Relaxed structures: Im-3m K(110) on Fm-3m YB12(110)

6 cells of K(110) on 3 of YB12(110), with [1-11] along [1-1-2]; the film is strained by −0.2% and −0.2% in the plane and −0.2% along its normal. The learned potential PET-MAD placed the film on the substrate, for up to three pairs of terminations. DFT then relaxed up to 6 Å on each side of the interface, with the rest of the substrate held and the rest of the film rigid, and the same atoms of each slab alone.

The interface (B144K24Y12), relaxed in r2SCAN+rVV10:
180
Lattice="5.2946 7.4878 0 -10.5893 7.4878 0 0 0 35.84" pbc="T T F"
Y -10.579 7.489 6.635
Y -5.284 7.489 6.635
Y 0.011 7.489 6.635
B -3.547 3.746 6.821
B -1.731 3.742 6.823
B 1.748 3.746 6.821
B -7.025 11.23 6.823
B -3.547 11.234 6.821
B -1.731 11.23 6.823
B -0.851 2.389 7.308
B 0.855 2.404 7.319
B -6.146 5.099 7.312
B -4.442 5.086 7.32
B -0.851 5.099 7.312
B 0.852 5.086 7.32
B -7.968 7.49 7.338
B -2.673 7.49 7.338
B 2.621 7.49 7.338
B -6.145 9.877 7.308
B -4.44 9.892 7.319
B -0.851 9.877 7.308
B 0.855 9.892 7.319
B -6.146 12.587 7.312
B -4.442 12.573 7.32
B -0.015 3.744 8.195
B -8.848 6.278 8.191
B -7.028 6.311 8.18
B -3.553 6.278 8.191
B -1.733 6.311 8.18
B 1.742 6.278 8.191
B 3.562 6.311 8.18
B -8.847 8.7 8.193
B -7.027 8.666 8.181
B -3.553 8.7 8.193
B -1.733 8.666 8.181
B 1.742 8.7 8.193
B 3.562 8.666 8.181
B -5.31 11.232 8.195
B -0.015 11.232 8.195
Y -2.646 3.743 9.213
B -9.725 7.489 9.201
B -6.143 7.489 9.207
B -4.43 7.489 9.201
B -0.848 7.489 9.207
B 0.865 7.489 9.201
B 4.446 7.489 9.207
Y -7.941 11.23 9.213
Y -2.646 11.23 9.213
B -0.005 3.745 9.942
B -5.3 11.233 9.942
B -0.005 11.233 9.942
B -1.762 1.297 9.996
B -7.056 6.193 9.996
B -3.529 6.189 9.998
B -1.761 6.193 9.996
B 1.765 6.189 9.998
B 3.534 6.193 9.996
B -8.826 8.786 10.001
B -7.056 8.785 9.996
B -3.532 8.786 10.001
B -1.762 8.785 9.996
B 1.763 8.786 10.001
B -3.529 13.677 9.998
B -0.89 2.489 10.847
B 0.889 2.492 10.847
B -6.186 5 10.847
B -4.404 4.999 10.847
B -0.891 5 10.847
B 0.89 4.999 10.847
B -6.185 9.976 10.847
B -4.405 9.979 10.847
B -0.89 9.976 10.847
B 0.889 9.979 10.847
B -6.186 12.488 10.847
B -4.404 12.487 10.847
B -7.943 7.488 10.868
B -2.648 7.488 10.868
B 2.646 7.488 10.868
B -3.493 3.743 11.819
B 1.801 3.744 11.819
Y -10.564 7.488 11.758
Y -5.269 7.488 11.757
Y 0.027 7.488 11.756
B -3.493 11.232 11.818
B -1.742 3.745 11.854
B -7.038 11.234 11.853
B -1.743 11.233 11.853
B -0.876 2.374 12.612
B -4.399 5.021 12.65
B 0.896 5.024 12.649
B -6.174 5.112 12.615
B -0.879 5.114 12.614
B -8.012 7.489 12.642
B -2.72 7.489 12.644
B 2.576 7.489 12.64
B -6.171 9.864 12.613
B -0.876 9.862 12.613
B -4.399 12.511 12.648
B -6.175 12.601 12.615
B 0.899 2.468 12.651
B -4.395 9.957 12.652
B 0.9 9.955 12.652
B -0.124 3.744 13.411
B -5.417 11.233 13.413
B -0.124 11.231 13.414
B -3.525 6.208 13.547
B 1.768 6.212 13.55
B -7.001 6.334 13.527
B -1.705 6.337 13.526
B 3.587 6.337 13.528
B -6.996 8.642 13.521
B -1.7 8.637 13.521
B 3.592 8.638 13.522
B -3.524 13.698 13.544
B -8.815 8.768 13.552
B -3.52 8.77 13.553
B 1.773 8.765 13.556
Y -2.642 3.744 14.363
Y -7.935 11.235 14.362
Y -2.642 11.233 14.361
B -6.053 7.489 14.579
B -0.758 7.487 14.585
B 4.537 7.488 14.583
B -9.616 7.489 14.697
B -4.323 7.489 14.697
B 0.973 7.488 14.706
B -0.194 3.746 15.092
B -5.488 11.237 15.095
B -0.196 11.236 15.097
B -3.499 13.507 15.35
B -3.506 6.018 15.354
B 1.796 6.021 15.357
B -7.029 6.314 15.445
B -1.741 6.308 15.442
B 3.557 6.316 15.449
B -7.032 8.674 15.429
B -1.741 8.673 15.431
B 3.555 8.669 15.433
B -8.799 8.957 15.363
B -3.508 8.958 15.367
B 1.792 8.954 15.368
B -0.613 2.303 15.908
B -5.905 5.189 15.925
B -0.62 5.179 15.922
B -5.92 9.804 15.922
B -0.621 9.796 15.918
B -5.899 12.683 15.915
B -8.247 7.491 16.009
B -2.956 7.49 16.005
B 2.344 7.491 16.04
B 0.911 2.848 16.121
B -4.381 4.643 16.125
B 0.91 4.644 16.119
B -4.388 10.339 16.125
B 0.907 10.336 16.121
B -4.378 12.134 16.119
K 0.012 0.015 17.749
K -5.298 7.507 17.767
K -0.019 7.47 17.761
K -2.093 3.615 18.053
K -2.086 11.235 18.074
K -7.396 11.382 18.056
K 2.964 7.569 21.703
K -4.11 5.063 21.805
K -8.382 6.584 21.768
K 0.436 3.796 21.879
K -1.386 8.712 21.941
K -5.548 10.206 21.889
K -3.114 2.611 25.504
K -0.466 6.355 25.504
K -4.878 7.603 25.504
K -9.291 8.851 25.504
K -2.231 11.347 25.504
K -6.643 12.595 25.504
K 0.417 3.858 29.241
K -3.995 5.106 29.241
K -8.407 6.354 29.241
K 3.065 7.602 29.241
K -1.348 8.85 29.241
K -5.76 10.098 29.241

The strained slab of Im-3m K(110) alone (K24), relaxed in r2SCAN+rVV10:
24
Lattice="5.2946 7.4878 0 -10.5893 7.4878 0 0 0 25.6" pbc="T T F"
K -3.308 2.604 7.203
K -0.658 6.299 7.194
K -5.108 7.457 7.223
K -9.504 8.727 7.233
K -2.469 11.202 7.215
K -6.875 12.477 7.228
K 0.449 3.873 10.971
K -3.952 5.117 10.997
K -8.359 6.346 10.981
K 3.097 7.623 10.954
K -1.309 8.854 10.971
K -5.709 10.087 10.969
K -3.125 2.604 14.668
K -0.477 6.348 14.668
K -4.889 7.596 14.668
K -9.302 8.844 14.668
K -2.242 11.34 14.668
K -6.654 12.588 14.668
K 0.406 3.851 18.406
K -4.006 5.099 18.406
K -8.418 6.347 18.406
K 3.054 7.595 18.406
K -1.358 8.843 18.406
K -5.771 10.091 18.406

The interface (B144K24Y12), relaxed in r2SCAN+rVV10:
180
Lattice="5.2946 7.4878 0 -10.5893 7.4878 0 0 0 35.84" pbc="T T F"
B 0.911 2.87 6.554
B -4.379 4.622 6.553
B 0.916 4.622 6.553
B -4.384 10.358 6.554
B 0.911 10.358 6.554
B -4.379 12.11 6.553
B -0.611 2.211 6.733
B -5.901 5.285 6.73
B -0.607 5.285 6.73
B -8.381 7.487 6.713
B -3.086 7.487 6.713
B 2.209 7.487 6.713
B -5.906 9.698 6.733
B -0.611 9.698 6.733
B -5.901 12.773 6.73
B -6.998 6.464 7.156
B -1.703 6.464 7.156
B 3.592 6.464 7.156
B -7.001 8.516 7.163
B -1.706 8.516 7.163
B 3.588 8.516 7.163
B -3.547 6.008 7.276
B 1.748 6.008 7.276
B -8.849 8.964 7.266
B -3.554 8.964 7.266
B 1.74 8.964 7.266
B -3.547 13.496 7.276
B -0.262 3.747 7.46
B -5.556 11.235 7.46
B -0.262 11.235 7.46
B -9.621 7.487 8.063
B -4.326 7.487 8.063
B 0.968 7.487 8.063
B -6.05 7.487 8.203
B -0.756 7.487 8.203
B 4.539 7.487 8.203
Y -2.649 3.742 8.284
Y 2.646 3.742 8.284
Y -2.649 11.23 8.284
B -3.51 6.155 9.091
B 1.784 6.156 9.091
B -7.028 6.272 9.096
B -1.733 6.272 9.096
B 3.562 6.272 9.096
B -7.022 8.703 9.101
B -1.728 8.703 9.101
B 3.567 8.703 9.101
B -8.804 8.819 9.088
B -3.509 8.819 9.088
B 1.786 8.819 9.088
B -3.51 13.643 9.091
B -0.144 3.746 9.186
B -5.438 11.233 9.186
B -0.144 11.233 9.186
B -0.896 2.414 10.003
B 0.888 2.504 9.963
B -4.408 4.986 9.966
B 0.887 4.986 9.966
B -6.194 5.074 10
B -0.899 5.074 10
B -8.012 7.488 9.962
B -2.718 7.488 9.962
B 2.577 7.488 9.962
B -6.191 9.902 10.003
B -0.896 9.902 10.003
B -4.406 9.992 9.963
B 0.888 9.992 9.963
B -4.408 12.474 9.966
B -6.194 12.562 10
Y 0 0 10.854
B -3.506 3.744 10.854
B -1.789 3.744 10.854
B 1.789 3.744 10.854
Y -5.295 7.488 10.854
Y 0 7.488 10.854
B -7.084 11.232 10.854
B -3.506 11.232 10.854
B -1.789 11.232 10.854
B -7.994 7.493 11.71
B -2.7 7.492 11.718
B 2.591 7.484 11.711
B -0.927 2.454 11.78
B 0.864 2.513 11.77
B -6.215 5.023 11.789
B -4.424 4.979 11.78
B -0.925 5.032 11.779
B 0.866 4.97 11.773
B -6.208 9.958 11.783
B -4.417 9.998 11.776
B -0.92 9.957 11.791
B 0.868 9.995 11.775
B -6.211 12.512 11.783
B -4.421 12.474 11.773
B -7.061 6.233 12.646
B -3.539 6.186 12.627
B -1.767 6.233 12.648
B 1.756 6.177 12.608
B 3.533 6.232 12.642
B -8.835 8.796 12.609
B -7.06 8.753 12.637
B -3.533 8.796 12.626
B 1.754 8.785 12.619
B -3.537 13.677 12.618
B -1.773 1.255 12.654
B -0.105 3.739 12.68
B -1.761 8.749 12.655
B -5.355 11.238 12.685
B -0.075 11.233 12.698
Y -2.674 3.744 13.399
Y 2.631 3.743 13.366
B -6.098 7.493 13.444
Y -2.672 11.243 13.417
B -9.681 7.495 13.483
B -4.395 7.493 13.469
B -0.798 7.484 13.457
B 0.907 7.472 13.48
B 4.502 7.49 13.451
B -0.23 3.73 14.439
B -8.779 6.228 14.405
B -3.495 6.239 14.422
B 1.814 6.182 14.384
B -3.487 8.746 14.414
B 1.807 8.743 14.403
B -8.778 8.786 14.39
B -6.995 6.422 14.511
B -1.7 6.402 14.508
B 3.606 6.41 14.505
B 3.599 8.537 14.524
B -6.993 8.588 14.483
B -1.691 8.572 14.514
B -5.445 11.247 14.455
B -0.157 11.236 14.476
B 0.896 4.946 15.226
B 0.896 2.521 15.264
B -4.39 5.026 15.287
B -6.064 9.843 15.303
B 0.904 9.943 15.287
B -4.379 9.966 15.306
B -4.371 12.508 15.299
B -6.054 12.642 15.333
B -0.779 2.339 15.371
B -6.076 5.146 15.358
B -0.785 5.12 15.353
B -8.061 7.523 15.359
B -2.742 7.495 15.4
B 2.517 7.455 15.363
B -0.779 9.838 15.353
B -6.946 11.252 15.682
B -3.394 3.728 15.795
B -1.679 3.734 15.767
B 2.003 3.719 15.766
B -3.363 11.224 15.846
B -1.651 11.239 15.772
Y 0.097 7.441 16.012
Y -10.488 7.489 16.043
Y -5.223 7.531 16.015
K -2.894 5.545 17.941
K -7.725 5.779 17.923
K 2.558 9.19 17.9
K -2.278 9.422 18.01
K 0.495 3.844 18.133
K -5.723 11.154 18.159
K -5.576 7.848 21.568
K 0.61 1.523 21.75
K 3.076 5.655 21.707
K -1.187 6.695 21.843
K -4.02 2.995 21.88
K -3.144 11.672 22.108
K -0.366 4.201 25.521
K -4.778 5.449 25.521
K -9.19 6.697 25.521
K 2.281 7.945 25.521
K -2.131 9.193 25.521
K -6.543 10.441 25.521
K 0.518 1.704 29.258
K -3.894 2.952 29.258
K 3.165 5.448 29.258
K -1.247 6.696 29.258
K -5.659 7.944 29.258
K -3.012 11.688 29.258

The interface (B144K24Y12), relaxed in r2SCAN+rVV10:
180
Lattice="5.2946 7.4878 0 -10.5893 7.4878 0 0 0 38.4" pbc="T T F"
B -0.635 2.069 7.36
B 1.001 2.271 7.431
B -5.93 9.557 7.36
B -0.635 9.557 7.36
B -4.294 9.759 7.431
B 1.001 9.759 7.431
B -6.963 8.42 7.823
B -1.668 8.42 7.823
B 3.627 8.42 7.823
B 0.039 3.433 7.9
B -5.256 10.92 7.9
B 0.039 10.92 7.9
B -8.584 8.607 8
B -3.289 8.607 8
B 2.006 8.607 8
Y -2.607 3.713 8.743
Y -7.902 11.2 8.743
Y -2.607 11.2 8.743
B -9.611 7.45 9.022
B -6.124 7.44 8.975
B -4.316 7.45 9.022
B -0.83 7.44 8.975
B 0.979 7.45 9.022
B 4.465 7.44 8.975
B -1.833 1.356 9.639
B -5.298 3.746 9.562
B -0.003 3.746 9.562
B -3.456 6.111 9.614
B 1.839 6.111 9.614
B -7.128 8.844 9.639
B -1.833 8.844 9.639
B -5.298 11.234 9.562
B -3.456 13.599 9.614
B -7.059 6.154 9.651
B -1.764 6.154 9.651
B 3.531 6.154 9.651
B -8.845 8.839 9.751
B -3.551 8.839 9.751
B 1.744 8.839 9.751
B -0.934 2.568 10.496
B -6.182 4.933 10.49
B -4.351 4.905 10.462
B -0.887 4.933 10.49
B 0.943 4.905 10.462
B -7.969 7.504 10.506
B -2.674 7.504 10.506
B 2.621 7.504 10.506
B -6.228 10.056 10.496
B -0.934 10.056 10.496
B -6.182 12.421 10.49
B -4.351 12.393 10.462
B 0.875 2.557 10.559
B -4.42 10.045 10.559
B 0.875 10.045 10.559
Y -5.295 7.483 11.428
Y -0.001 7.483 11.428
Y -5.295 14.971 11.428
B -3.503 3.745 11.51
B -1.789 3.745 11.501
B 1.792 3.745 11.51
B -7.084 11.233 11.501
B -3.503 11.233 11.51
B -1.789 11.233 11.501
B -7.943 7.481 12.246
B -2.648 7.481 12.246
B 2.646 7.481 12.246
B -0.871 2.447 12.281
B 0.891 2.467 12.327
B -6.181 5.036 12.287
B -4.417 5.044 12.27
B -0.887 5.036 12.287
B 0.878 5.044 12.27
B -6.165 9.935 12.281
B -0.871 9.935 12.281
B -4.404 9.955 12.327
B 0.891 9.955 12.327
B -6.181 12.524 12.287
B -4.417 12.532 12.27
B -7.068 6.244 13.144
B -1.767 6.244 13.111
B 1.742 6.249 13.142
B 3.54 6.245 13.114
B -8.87 6.278 13.117
B -7.06 8.745 13.133
B -5.294 3.743 13.194
B 0.005 3.747 13.174
B -3.555 6.245 13.162
B -8.844 8.741 13.177
B -3.537 8.746 13.232
B -1.767 8.738 13.168
B 1.759 8.735 13.199
B 3.539 8.726 13.155
B -5.241 11.222 13.202
B -4.507 7.507 14.028
B 0.82 7.496 14.037
Y -2.667 3.71 14.054
Y 2.585 3.73 14.054
B -9.776 7.511 14.055
B -6.201 7.514 14.059
B -0.896 7.484 14.06
B 4.399 7.485 14.097
Y -2.646 11.242 14.052
B 3.524 6.128 14.846
B -1.813 6.168 14.839
B 0.008 3.726 14.879
B -7.087 6.239 14.907
B -8.862 6.278 14.897
B 1.724 6.295 14.938
B -7.115 8.82 14.917
B 0.009 11.207 14.926
B -1.775 1.294 14.972
B -3.623 6.337 14.975
B -1.802 8.732 14.994
B -8.909 8.754 14.982
B -5.132 11.174 14.962
B -3.624 8.555 15.139
B 1.724 8.641 15.052
B -0.934 4.988 15.667
B 0.788 5.098 15.72
B -6.189 12.428 15.703
B -4.443 12.576 15.736
B -6.239 5.011 15.752
B -4.524 5.099 15.753
B -7.935 7.532 15.807
B -0.946 2.515 15.878
B 0.798 2.463 15.902
B -2.532 7.351 15.916
B 2.823 7.374 15.852
B -0.91 9.936 15.886
B 0.833 9.889 15.927
B -6.297 10.005 15.887
B -4.571 9.815 15.992
B -3.698 11.206 16.464
B -3.638 3.756 16.552
B 1.591 3.792 16.608
Y -5.464 7.371 16.648
Y -0.029 7.424 16.556
B -1.916 11.219 16.556
Y -5.23 14.928 16.578
B -1.853 3.774 16.658
B -7.209 11.257 16.685
B -7.986 7.089 17.437
B -1.028 5.053 17.481
B 3.108 6.545 17.52
B -6.38 12.528 17.508
B -4.72 12.457 17.542
B -6.202 4.686 17.615
B -4.547 4.879 17.606
B 0.678 5.017 17.596
B -2.169 6.504 17.557
B -2.747 4.831 17.659
B 2.528 4.871 17.663
B -7.402 5.654 18.074
B -3.625 6.195 18.107
B 1.678 6.241 18.141
B -3.664 13.565 18.17
K 2.412 9.36 18.66
K -2.856 9.507 18.679
K -8.285 9.638 18.994
K -0.594 5.833 20.221
K -5.854 13.27 20.226
K -5.546 5.562 20.36
K -0.795 1.59 23.646
K 0.128 9.639 23.65
K -7.162 7.758 23.77
K -4.043 11.131 23.782
K 2.074 5.065 23.899
K -2.794 6.135 24.02
K -1.653 3.757 27.497
K -6.065 5.005 27.497
K 0.995 7.501 27.497
K -3.417 8.749 27.497
K -7.83 9.997 27.497
K -5.182 13.741 27.497
K -0.769 1.26 31.235
K 1.878 5.004 31.235
K -2.534 6.252 31.235
K -6.946 7.5 31.235
K 0.114 9.996 31.235
K -4.299 11.244 31.235
